Relaxed crystal structures

Bi2TiO5 (Cmc21), relaxed in r2SCAN0:
{"group": "Cmc2_1", "cell": {"a": 16.031, "b": 5.548, "c": 5.569}, "sites": [["Bi", "8b", 0.1685, 0.2009, 0], ["Ti", "4a", 0, 0.3051, 0.4445], ["O", "4a", 0, 0.4328, 0.7474], ["O", "8b", 0.0926, 0.1393, 0.3838], ["O", "8b", 0.2404, 0.0429, 0.7032]]}
